Relaxed structures from a DFT study of a Si vacancy near the interface of SiO2 on Si0.75Ge0.25(001) strained to Si

They can include metastable forms and reference structures, such as a clean host or a free molecule. Learned potentials proposed many of the starting structures, and made any amorphous part.

A periodic cell (Ge20H6O69Si112, charge -1, net moment 1 μB), relaxed in HSE06:
207
Lattice="10.8886 0 0 0 10.8886 0 0.5327 0.1803 30.2467" pbc="T T T"
O 2.856 8.23 0.199
O 8.356 2.751 0.298
Si 4.478 4.169 0.69
Si 1.715 7.127 0.662
Si 3.972 9.352 0.683
Si 1.326 1.332 0.755
Si 7.29 1.608 0.83
Si 7.512 7.451 0.839
Si 9.204 9.188 0.845
Si 9.467 3.821 0.892
Si 2.904 5.463 1.927
Si 2.858 0.079 2.011
Si 8.365 5.576 2.024
Si 0.147 8.233 2.017
Si 5.622 8.257 2
Si 5.74 2.825 2.125
Si 8.339 0.051 2.202
Si 0.073 2.639 2.226
Si 1.558 4.092 3.345
Si 4.252 1.446 3.36
Si 4.303 6.824 3.358
Si 9.747 6.845 3.425
Si 1.509 9.592 3.376
Si 7.059 4.213 3.479
Si 6.88 9.608 3.456
Si 9.642 1.402 3.649
Si 2.908 8.213 4.682
Si 8.327 8.234 4.735
Ge 5.547 0.087 4.841
Si 2.932 2.802 4.755
Ge 0.196 5.43 4.788
Ge 5.673 5.524 4.893
Ge 0.153 10.853 4.873
Si 8.381 2.936 4.957
Ge 1.553 6.887 6.142
Si 4.173 9.54 6.149
Ge 1.551 1.424 6.161
Ge 6.967 1.487 6.226
Si 4.257 4.118 6.203
Si 9.649 9.488 6.205
Ge 7.171 6.89 6.347
Si 9.72 4.321 6.404
Si 2.865 5.457 7.537
Si 10.798 7.937 7.539
Si 5.54 8.204 7.534
Si 8.297 10.883 7.542
Si 11.016 2.739 7.57
Si 5.653 2.873 7.625
Si 2.816 10.85 7.559
Si 8.998 6.121 8.216
Si 4.207 1.405 8.834
Si 1.365 9.393 8.803
Si 9.621 1.37 8.914
Si 1.511 4.058 8.884
Si 7.154 4.286 8.882
Si 4.203 6.816 8.906
Si 6.907 9.519 8.881
Si 8.234 7.903 9.985
Ge 10.765 5.356 10.051
Si 2.776 8.157 10.219
Ge 10.947 10.777 10.236
Si 2.857 2.696 10.252
Si 8.246 2.729 10.275
Ge 5.55 5.377 10.269
Ge 5.486 10.884 10.25
Ge 1.361 6.716 11.516
Si 9.518 9.297 11.465
Ge 1.487 1.302 11.617
Si 4.099 9.524 11.624
Ge 6.856 1.373 11.675
Si 4.177 4.02 11.658
Si 9.622 4.014 11.663
Ge 6.925 6.802 11.653
Si 10.869 8.047 12.924
Si 5.492 8.2 12.941
Si 8.187 10.696 12.864
Si 11.003 2.658 12.987
Si 2.807 5.383 12.957
Si 8.287 5.386 13.038
Si 5.487 2.736 13.127
Si 2.809 10.855 13.088
Si 9.568 1.188 14.137
Si 1.362 9.373 14.245
Si 1.507 4.004 14.34
Si 4.185 6.832 14.28
Si 6.93 4.09 14.441
Si 9.59 6.754 14.435
Si 6.828 9.476 14.363
Si 4.132 1.369 14.513
Si 10.841 10.69 15.523
Si 8.328 2.565 15.578
Si 2.751 8.103 15.636
Ge 11.039 5.362 15.74
Si 8.203 8.161 15.745
Ge 5.704 5.7 15.77
Ge 5.536 10.868 15.85
Si 2.973 2.931 15.884
O 0.992 0.799 16.304
Si 10.008 3.556 16.864
Si 4.157 4.557 17.024
Si 3.911 9.555 17.038
Si 9.35 9.703 17.017
Si 7.26 1.124 17.078
Si 1.762 6.518 17.057
Si 0.744 1.973 17.387
O 2.251 2.582 17.372
Ge 6.872 7.143 17.455
O 2.974 5.555 17.596
O 8.324 10.866 17.586
H 2.98 10.487 17.73
H 9.519 3.925 18.205
O 4.983 3.952 18.295
O 9.946 8.925 18.337
O 6.786 2.007 18.371
O 1.052 7.169 18.372
Si 5.29 8.543 18.586
O 11.156 1.273 18.765
Si 6.286 3.385 19.049
O 7.505 4.46 19.131
Si 10.59 7.648 19.1
O 9.547 6.396 19.154
Si 7.967 6.012 19.346
O 5.876 9.843 19.43
O 4.733 7.524 19.76
Si 10.899 1.257 20.348
O 5.814 3.082 20.55
O 11.014 8.142 20.583
O 9.316 1.197 20.736
O 0.659 2.598 20.941
O 7.731 6.321 20.944
Si 5.617 10.4 20.93
O 0.677 10.777 20.919
O 4.627 0.781 21.019
O 3.246 2.969 21.254
Si 4.706 2.339 21.446
Si 4.559 7.667 21.365
Si 10.914 9.432 21.546
O 7.026 10.88 21.534
O 1.584 4.96 21.682
O 3.042 7.254 21.734
Si 8.577 0.242 21.826
Si 1.777 3.34 21.823
O 4.918 9.198 21.77
O 9.338 9.706 21.818
O 5.536 6.697 22.202
Si 7.031 6.125 22.394
Si 2.328 6.08 22.581
O 6.987 4.567 22.852
O 0.777 9.156 22.939
O 5.227 2.538 22.967
O 8.72 0.916 23.279
O 1.542 2.813 23.329
O 3.471 5.271 23.385
O 7.743 6.96 23.592
O 1.333 6.719 23.673
Si 6.212 3.508 23.81
H 1.978 3.24 24.069
Si 0.667 8.108 24.157
O 10.023 7.817 24.491
O 7.225 2.575 24.644
Si 8.111 1.226 24.732
O 5.349 4.35 24.888
Si 3.946 5.136 24.911
Si 8.598 7.255 24.936
O 7.207 10.844 25.208
O 1.385 8.705 25.454
O 2.776 4.241 25.592
O 4.113 6.591 25.574
O 9.36 1.508 25.718
O 8.784 5.871 25.767
O 7.944 8.394 25.894
O 5.444 8.878 26.016
H 2.849 10.64 26.144
Si 6.896 9.595 26.201
O 0.801 2.722 26.434
Si 4.554 7.687 26.683
Si 2.139 9.467 26.664
Si 10.181 2.278 26.873
Si 2.074 3.602 26.9
O 9.388 3.658 27.214
Si 9.017 5.242 27.243
O 3.222 8.399 27.27
O 3.169 2.67 27.628
O 5.349 4.191 27.689
O 6.957 10.222 27.699
O 5.406 6.868 27.799
O 1.055 9.959 27.762
O 1.659 4.813 27.867
O 5.416 1.491 28.036
O 10.233 6.064 27.955
O 10.343 1.208 28.081
O 7.642 5.435 28.061
Si 4.622 2.871 28.308
Si 6.064 5.494 28.365
Si 6.196 0.273 28.785
Si 0.617 5.565 28.843
Si 11.054 10.822 28.809
O 9.968 9.845 29.51
O 1.436 6.744 29.578
H 7.782 7.405 29.644
O 5.144 10.23 29.586
O 7.255 0.97 29.775
O 4.483 3.187 29.886
O 10.928 4.497 29.89
O 1.084 0.455 30.018
O 5.832 5.413 29.968
H 2.427 2.531 30.116

A periodic cell (Ge20H6O69Si112, charge -2), relaxed in HSE06:
207
Lattice="10.8886 0 0 0 10.8886 0 0.5327 0.1803 30.2467" pbc="T T T"
O 2.787 8.233 0.194
O 8.291 2.754 0.295
Si 4.388 4.166 0.698
Si 1.633 7.139 0.655
Si 3.908 9.352 0.688
Si 1.259 1.329 0.774
Si 7.224 1.605 0.821
Si 7.426 7.439 0.846
Si 9.129 9.169 0.828
Si 9.401 3.825 0.894
Si 2.786 5.464 1.911
Si 2.794 0.07 2.022
Si 8.292 5.574 2.032
Si 0.072 8.24 2.028
Si 5.536 8.248 2.022
Si 5.658 2.807 2.106
Si 8.269 0.03 2.175
Si 10.894 2.655 2.233
Si 4.18 1.445 3.37
Si 1.459 4.123 3.383
Si 4.136 6.829 3.35
Si 9.671 6.85 3.44
Si 1.44 9.597 3.401
Si 6.965 4.198 3.454
Si 6.829 9.595 3.461
Si 9.57 1.374 3.615
Ge 5.479 0.068 4.828
Si 2.841 2.805 4.755
Ge 5.489 5.484 4.791
Si 2.774 8.207 4.766
Si 8.267 8.231 4.767
Si 8.287 2.879 4.897
Ge 0.097 5.463 4.851
Ge 0.099 10.882 4.881
Ge 1.478 1.464 6.205
Ge 6.891 1.472 6.209
Si 4.133 4.129 6.208
Ge 6.912 6.856 6.187
Si 4.116 9.548 6.173
Si 9.599 9.534 6.225
Ge 1.383 6.914 6.305
Si 9.589 4.231 6.356
Si 5.526 8.238 7.53
Si 8.257 10.92 7.542
Si 5.519 2.808 7.58
Si 10.968 2.803 7.612
Si 2.807 5.495 7.598
Si 2.82 10.915 7.556
Si 8.297 5.703 7.778
Si 10.758 8.199 7.767
Si 7.14 9.321 8.845
Si 4.218 1.362 8.88
Si 9.629 1.372 8.927
Si 6.947 4.125 8.902
Si 4.213 6.846 8.923
Si 1.458 9.534 8.881
Si 1.416 4.174 8.965
Si 9 7.545 9.501
Ge 5.644 10.787 10.192
Si 2.872 2.756 10.258
Si 8.305 2.763 10.285
Ge 5.596 5.458 10.318
Ge 10.784 5.632 10.252
Si 2.833 8.195 10.267
Ge 10.992 10.847 10.31
Ge 7.242 6.869 11.448
Si 9.613 9.195 11.372
Si 4.231 9.516 11.632
Ge 1.574 1.343 11.657
Ge 6.943 1.337 11.655
Si 4.253 4.032 11.667
Si 9.703 4.055 11.689
Ge 1.537 6.727 11.666
Si 5.681 8.142 12.843
Si 8.308 10.641 12.799
Si 11.071 2.674 13.012
Si 2.958 5.375 13.046
Si 8.334 5.398 13.035
Si 10.97 8.084 12.954
Si 5.571 2.717 13.107
Si 2.917 10.857 13.084
Si 9.652 1.155 14.117
Si 4.358 6.842 14.273
Si 1.467 9.391 14.266
Si 6.926 9.462 14.316
Si 1.58 4.014 14.376
Si 7.011 4.077 14.435
Si 9.666 6.763 14.425
Si 4.212 1.379 14.517
Si 10.932 10.691 15.534
Si 8.414 2.547 15.555
Si 2.869 8.095 15.615
Si 8.282 8.166 15.739
Ge 11.107 5.387 15.754
Ge 5.805 5.683 15.79
Ge 5.638 10.86 15.811
Si 3.04 2.928 15.909
O 1.054 0.819 16.328
Si 10.073 3.568 16.856
Si 4.227 4.566 17.03
Si 4.01 9.561 17.008
Si 9.425 9.702 17.014
Si 7.346 1.123 17.062
Si 1.844 6.534 17.057
Si 0.807 1.993 17.404
O 2.322 2.583 17.408
Ge 6.957 7.14 17.463
O 3.046 5.564 17.611
O 8.406 10.869 17.597
H 3.084 10.497 17.704
H 9.553 3.918 18.191
O 5.046 3.962 18.313
O 10.003 8.919 18.348
O 6.854 2.01 18.355
O 1.13 7.186 18.38
Si 5.357 8.539 18.57
O 11.202 1.285 18.78
Si 6.352 3.38 19.045
Si 10.658 7.646 19.102
O 7.568 4.456 19.162
O 9.623 6.388 19.188
Si 8.035 6.012 19.355
O 5.932 9.835 19.439
O 4.752 7.537 19.744
Si 10.922 1.265 20.353
O 5.87 3.053 20.544
O 11.067 8.146 20.595
O 9.337 1.208 20.743
Si 5.638 10.401 20.923
O 0.693 10.787 20.944
O 4.636 0.776 21.006
O 0.676 2.605 20.958
O 7.779 6.32 20.959
O 3.275 2.986 21.21
Si 4.576 7.673 21.343
Si 4.729 2.338 21.417
Si 10.925 9.436 21.548
O 7.034 10.902 21.546
O 1.605 4.967 21.679
O 3.059 7.265 21.728
Si 8.59 0.246 21.819
Si 1.815 3.348 21.809
O 4.939 9.2 21.767
O 9.341 9.703 21.792
O 5.547 6.691 22.174
Si 7.041 6.128 22.386
Si 2.341 6.094 22.573
O 6.983 4.575 22.864
O 5.217 2.546 22.951
O 0.746 9.166 22.967
O 8.735 0.899 23.285
O 1.615 2.811 23.318
O 3.477 5.281 23.386
O 7.726 6.973 23.594
O 1.342 6.732 23.665
Si 6.198 3.508 23.803
H 2.03 3.26 24.058
Si 0.651 8.101 24.168
O 10.017 7.771 24.515
O 7.213 2.565 24.627
Si 8.093 1.215 24.722
O 5.327 4.332 24.893
Si 3.931 5.13 24.916
Si 8.572 7.249 24.945
O 7.177 10.838 25.192
O 1.357 8.698 25.473
O 2.743 4.252 25.59
O 4.093 6.582 25.584
O 9.327 1.492 25.726
O 8.709 5.858 25.775
O 7.931 8.404 25.896
O 5.422 8.864 26.001
Si 6.866 9.594 26.193
H 2.815 10.642 26.151
O 0.75 2.738 26.423
Si 4.53 7.685 26.687
Si 2.111 9.468 26.679
Si 10.141 2.273 26.878
Si 2.023 3.614 26.893
O 9.333 3.645 27.215
Si 8.955 5.227 27.249
O 3.204 8.404 27.274
O 3.109 2.671 27.616
O 5.287 4.191 27.691
O 6.9 10.229 27.686
O 5.378 6.869 27.806
O 1.036 9.963 27.782
O 1.603 4.821 27.863
O 10.173 6.059 27.941
O 5.347 1.488 28.036
O 10.316 1.204 28.083
O 7.587 5.408 28.079
Si 4.556 2.87 28.308
Si 6.008 5.485 28.381
Si 6.136 0.271 28.781
Si 0.553 5.572 28.84
Si 11.006 10.809 28.823
O 9.911 9.816 29.486
O 1.355 6.77 29.558
O 5.091 10.225 29.585
O 7.206 0.975 29.749
H 7.687 7.389 29.652
O 4.397 3.192 29.88
O 10.861 4.506 29.885
O 5.753 5.407 29.977
O 0.995 0.44 30.059
H 2.357 2.495 30.097

A periodic cell (Ge20H6O69Si112, charge -3, net moment 1 μB), relaxed in HSE06:
207
Lattice="10.8886 0 0 0 10.8886 0 0.5327 0.1803 30.2467" pbc="T T T"
O 2.825 8.161 0.186
O 8.33 2.684 0.293
Si 4.425 4.103 0.689
Si 1.676 7.068 0.674
Si 3.938 9.282 0.699
Si 1.308 1.259 0.798
Si 7.263 1.54 0.833
Si 7.501 7.364 0.82
Si 9.184 9.096 0.824
Si 9.454 3.725 0.926
Si 2.83 5.377 1.902
Si 8.361 5.503 2.028
Si 0.118 8.175 2.039
Si 5.604 8.168 1.979
Si 5.688 2.741 2.104
Si 2.812 10.871 2.057
Si 8.303 10.829 2.171
Si 10.925 2.519 2.282
Si 4.224 6.751 3.292
Si 4.215 1.372 3.374
Si 1.497 4.035 3.37
Si 7.03 4.115 3.435
Si 9.724 6.778 3.454
Si 1.484 9.489 3.454
Si 6.856 9.521 3.456
Si 9.635 1.171 3.667
Si 2.863 8.064 4.723
Si 2.861 2.71 4.755
Si 8.351 2.747 4.837
Ge 5.542 5.409 4.764
Ge 0.251 5.466 4.848
Si 8.312 8.183 4.767
Ge 5.508 10.885 4.841
Ge 10.971 10.621 5.044
Ge 1.504 1.328 6.201
Ge 6.942 1.408 6.202
Si 4.171 4.069 6.171
Si 9.685 4.118 6.199
Ge 6.942 6.817 6.157
Si 4.114 9.479 6.164
Ge 1.368 7.079 6.351
Si 9.615 9.174 6.486
Si 2.836 5.509 7.472
Si 5.542 8.203 7.524
Si 8.308 10.852 7.547
Si 11.017 2.743 7.554
Si 5.561 2.782 7.562
Si 8.434 5.59 7.565
Si 2.761 10.769 7.614
Si 9.919 7.345 8.438
Si 1.242 9.258 8.708
Si 4.143 1.39 8.825
Si 7.014 4.16 8.837
Si 9.648 1.369 8.904
Si 1.508 4.137 8.855
Si 4.181 6.845 8.885
Si 6.887 9.575 8.899
Ge 10.95 5.625 10.038
Si 8.374 8.204 10.073
Ge 5.496 0.077 10.245
Si 2.87 2.785 10.217
Si 8.323 2.797 10.242
Ge 5.595 5.47 10.234
Si 2.805 8.267 10.187
Ge 11.057 10.826 10.207
Ge 1.524 1.397 11.61
Si 4.23 4.099 11.631
Si 9.706 4.183 11.562
Ge 1.514 6.816 11.587
Ge 7.032 6.892 11.581
Si 9.594 9.519 11.573
Si 4.141 9.593 11.62
Ge 6.906 1.459 11.652
Si 11.04 2.795 12.936
Si 10.94 8.144 12.927
Si 5.577 8.275 12.899
Si 8.242 10.858 12.935
Si 2.916 5.468 12.994
Si 8.354 5.473 12.998
Si 5.535 2.814 13.106
Si 2.852 10.941 13.076
Si 9.632 1.351 14.166
Si 1.559 4.09 14.328
Si 4.279 6.932 14.282
Si 1.412 9.472 14.254
Si 6.991 4.177 14.411
Si 9.646 6.842 14.416
Si 6.875 9.559 14.359
Si 4.176 1.45 14.505
Si 10.886 10.793 15.516
Si 8.373 2.686 15.614
Si 2.811 8.194 15.627
Ge 11.094 5.452 15.727
Si 8.255 8.236 15.737
Ge 5.769 5.77 15.759
Ge 5.577 10.943 15.846
Si 3.007 3.005 15.88
O 1.042 0.864 16.344
Si 10.067 3.663 16.889
Si 4.203 4.636 16.999
Si 1.818 6.602 17.036
Si 3.965 9.627 17.047
Si 9.396 9.782 17.001
Si 7.304 1.198 17.07
Si 0.789 2.057 17.397
O 2.297 2.663 17.389
Ge 6.93 7.196 17.448
O 3.031 5.642 17.589
O 8.369 10.942 17.591
H 3.046 10.535 17.789
O 5.021 4.023 18.283
H 9.635 4.038 18.251
O 9.989 8.999 18.335
O 6.814 2.055 18.386
O 1.097 7.235 18.366
Si 5.341 8.575 18.57
O 11.187 1.351 18.779
Si 6.313 3.443 19.036
O 7.54 4.507 19.144
Si 10.63 7.712 19.079
O 9.586 6.463 19.171
Si 8.004 6.065 19.344
O 5.933 9.864 19.44
O 4.774 7.561 19.758
Si 10.901 1.31 20.349
O 5.815 3.136 20.537
O 11.058 8.195 20.573
O 9.317 1.242 20.742
Si 5.634 10.434 20.918
O 0.677 10.834 20.937
O 4.636 0.812 20.981
O 0.642 2.65 20.968
O 7.77 6.339 20.959
O 3.243 2.987 21.235
Si 4.712 2.37 21.412
Si 4.595 7.701 21.357
Si 10.918 9.475 21.535
O 7.024 10.936 21.551
O 1.606 4.998 21.664
O 3.079 7.283 21.735
Si 8.581 0.272 21.819
Si 1.787 3.379 21.82
O 4.936 9.236 21.77
O 9.333 9.73 21.779
O 5.567 6.733 22.207
Si 7.054 6.138 22.396
Si 2.35 6.111 22.568
O 5.222 2.55 22.941
O 6.985 4.58 22.862
O 0.748 9.194 22.946
O 8.734 0.905 23.289
O 1.561 2.859 23.328
O 3.472 5.281 23.383
O 1.341 6.752 23.645
O 7.775 6.954 23.602
Si 6.204 3.506 23.8
H 1.991 3.282 24.076
Si 0.675 8.132 24.153
O 10.044 7.815 24.526
O 7.209 2.553 24.626
Si 8.091 1.201 24.732
O 5.329 4.33 24.882
Si 3.926 5.115 24.914
Si 8.617 7.243 24.958
O 7.182 10.817 25.195
O 1.427 8.726 25.428
O 2.746 4.219 25.578
O 4.083 6.564 25.584
O 9.33 1.467 25.728
O 8.797 5.855 25.78
O 7.948 8.383 25.901
O 5.439 8.828 25.994
Si 6.878 9.567 26.2
H 2.878 10.638 26.18
O 0.772 2.686 26.411
Si 4.544 7.655 26.692
Si 2.151 9.464 26.675
Si 10.161 2.235 26.881
Si 2.042 3.565 26.889
O 9.362 3.614 27.202
Si 8.993 5.197 27.256
O 3.222 8.383 27.274
O 3.141 2.621 27.588
O 5.303 4.148 27.664
O 1.041 9.939 27.74
O 6.914 10.184 27.693
O 5.389 6.825 27.796
O 1.617 4.765 27.859
O 5.381 1.44 28.014
O 7.597 5.371 28.029
O 10.196 5.998 27.997
O 10.331 1.167 28.08
Si 4.587 2.82 28.29
Si 6.025 5.437 28.366
Si 6.15 0.227 28.794
Si 11.04 10.776 28.819
Si 0.587 5.494 28.879
O 9.96 9.778 29.483
O 1.395 6.695 29.572
H 7.768 7.31 29.624
O 5.092 10.192 29.587
O 7.229 0.925 29.751
O 4.439 3.134 29.856
O 10.929 4.399 29.912
O 1.076 0.406 30.009
O 5.793 5.343 29.957
H 2.419 2.459 30.165

A periodic cell (Ge20H6O69Si112, charge -3, net moment 1 μB), relaxed in HSE06:
207
Lattice="10.8886 0 0 0 10.8886 0 0.5327 0.1803 30.2467" pbc="T T T"
O 2.792 8.19 0.186
O 8.302 2.711 0.29
Si 4.394 4.128 0.699
Si 1.643 7.094 0.665
Si 3.911 9.306 0.699
Si 1.271 1.275 0.787
Si 7.232 1.566 0.826
Si 7.434 7.386 0.839
Si 9.133 9.111 0.816
Si 9.416 3.77 0.908
Si 2.8 5.417 1.911
Si 2.789 0.011 2.046
Si 8.308 5.527 2.031
Si 0.076 8.191 2.03
Si 5.542 8.194 2.017
Si 5.66 2.766 2.106
Si 10.902 2.583 2.249
Si 8.268 10.852 2.157
Si 4.185 1.399 3.373
Si 1.475 4.069 3.375
Si 6.977 4.155 3.448
Si 4.149 6.781 3.354
Si 9.679 6.806 3.45
Si 1.44 9.527 3.428
Si 6.824 9.549 3.458
Si 9.584 1.258 3.609
Si 2.853 2.755 4.76
Si 8.303 2.784 4.836
Ge 0.129 5.413 4.838
Ge 5.524 5.464 4.805
Si 2.77 8.125 4.782
Si 8.26 8.194 4.768
Ge 5.474 10.907 4.839
Ge 10.968 10.768 4.939
Ge 1.497 1.379 6.195
Ge 6.889 1.45 6.194
Si 4.155 4.099 6.196
Ge 6.99 6.789 6.225
Si 4.115 9.484 6.183
Si 9.605 4.112 6.261
Si 9.573 9.409 6.314
Ge 1.334 6.892 6.35
Si 5.556 8.193 7.531
Si 8.262 10.924 7.532
Si 5.551 2.812 7.585
Si 11.01 2.757 7.571
Si 2.813 5.458 7.574
Si 2.785 10.822 7.583
Si 8.566 5.682 7.704
Si 10.486 7.901 7.947
Si 4.179 1.376 8.847
Si 7.059 4.178 8.814
Si 1.336 9.403 8.832
Si 9.638 1.383 8.91
Si 4.196 6.84 8.905
Si 6.967 9.52 8.885
Si 1.459 4.111 8.954
Si 8.618 8.13 9.879
Ge 10.781 5.609 10.028
Si 2.9 2.763 10.239
Ge 5.639 5.463 10.234
Si 2.799 8.193 10.247
Ge 5.542 10.903 10.237
Si 8.326 2.799 10.261
Ge 11.025 10.873 10.273
Ge 7.169 6.894 11.482
Ge 1.577 1.378 11.647
Ge 6.925 1.424 11.649
Si 4.27 4.087 11.636
Si 9.762 4.103 11.615
Ge 1.468 6.7 11.581
Si 4.175 9.544 11.623
Si 9.603 9.454 11.554
Si 10.969 8.105 12.925
Si 5.649 8.215 12.854
Si 8.264 10.811 12.92
Si 11.069 2.727 12.993
Si 2.945 5.438 13.001
Si 8.389 5.438 12.983
Si 5.564 2.786 13.106
Si 2.894 10.893 13.089
Si 9.655 1.277 14.185
Si 1.593 4.059 14.345
Si 4.334 6.891 14.26
Si 1.443 9.425 14.257
Si 6.896 9.521 14.343
Si 7.022 4.153 14.406
Si 9.665 6.812 14.414
Si 4.206 1.425 14.508
Si 10.919 10.735 15.537
Si 8.402 2.652 15.605
Si 2.857 8.148 15.611
Ge 11.117 5.427 15.729
Si 8.273 8.209 15.735
Ge 5.8 5.738 15.764
Ge 5.61 10.913 15.836
Si 3.036 2.974 15.895
O 1.064 0.83 16.35
Si 10.092 3.633 16.884
Si 4.229 4.612 17.007
Si 1.844 6.575 17.037
Si 3.993 9.596 17.028
Si 9.414 9.746 17.011
Si 7.332 1.174 17.068
Si 0.812 2.027 17.399
O 2.324 2.623 17.401
Ge 6.955 7.169 17.456
O 3.051 5.611 17.599
O 8.397 10.919 17.594
H 3.068 10.503 17.762
H 9.648 4.001 18.244
O 5.049 4.008 18.294
O 6.836 2.033 18.383
O 1.12 7.221 18.363
O 9.988 8.961 18.352
Si 5.359 8.556 18.565
O 11.205 1.326 18.784
Si 6.341 3.419 19.04
Si 10.652 7.682 19.087
O 7.569 4.482 19.159
O 9.617 6.425 19.19
Si 8.029 6.042 19.349
O 5.939 9.85 19.439
O 4.77 7.552 19.752
Si 10.913 1.293 20.351
O 5.842 3.108 20.541
O 11.076 8.173 20.581
O 9.328 1.228 20.743
Si 5.636 10.423 20.915
O 0.685 10.816 20.946
O 4.638 0.801 20.985
O 0.654 2.632 20.972
O 7.78 6.329 20.962
O 3.258 2.991 21.221
Si 4.59 7.694 21.349
Si 4.721 2.361 21.408
Si 10.921 9.457 21.537
O 7.027 10.925 21.549
O 1.605 4.987 21.674
O 3.075 7.277 21.733
Si 8.585 0.258 21.814
Si 1.801 3.368 21.817
O 4.935 9.227 21.767
O 9.335 9.714 21.774
O 5.562 6.723 22.196
Si 7.051 6.136 22.391
Si 2.35 6.106 22.57
O 5.217 2.549 22.942
O 6.98 4.582 22.869
O 0.736 9.181 22.958
O 8.736 0.892 23.287
O 1.592 2.839 23.326
O 3.477 5.281 23.383
O 7.759 6.966 23.597
O 1.349 6.747 23.657
Si 6.198 3.506 23.8
H 2.015 3.276 24.069
Si 0.664 8.118 24.163
O 10.038 7.785 24.538
O 7.209 2.554 24.619
Si 8.088 1.201 24.724
O 5.323 4.323 24.89
Si 3.924 5.117 24.915
Si 8.595 7.243 24.956
O 7.173 10.823 25.192
O 1.401 8.724 25.445
O 2.735 4.232 25.579
O 4.083 6.567 25.585
O 9.323 1.472 25.726
O 8.741 5.85 25.777
O 7.938 8.392 25.899
O 5.427 8.837 25.996
Si 6.866 9.577 26.197
H 2.852 10.642 26.187
O 0.753 2.704 26.415
Si 4.534 7.662 26.691
Si 2.131 9.465 26.684
Si 10.144 2.245 26.881
Si 2.023 3.585 26.887
O 9.34 3.621 27.205
Si 8.966 5.204 27.252
O 3.21 8.386 27.276
O 3.117 2.641 27.594
O 5.289 4.16 27.676
O 6.895 10.203 27.688
O 5.381 6.838 27.8
O 1.032 9.942 27.764
O 1.601 4.788 27.856
O 5.346 1.455 28.026
O 10.178 6.024 27.961
O 10.315 1.172 28.078
O 7.586 5.378 28.056
Si 4.56 2.84 28.3
Si 6.011 5.45 28.376
Si 6.13 0.243 28.79
Si 11.007 10.776 28.823
Si 0.561 5.527 28.857
O 9.917 9.774 29.471
O 1.368 6.726 29.56
H 7.688 7.338 29.645
O 5.085 10.198 29.59
O 7.206 0.952 29.742
O 4.398 3.163 29.865
O 10.88 4.446 29.889
O 1.008 0.403 30.044
O 5.764 5.364 29.967
H 2.383 2.437 30.113
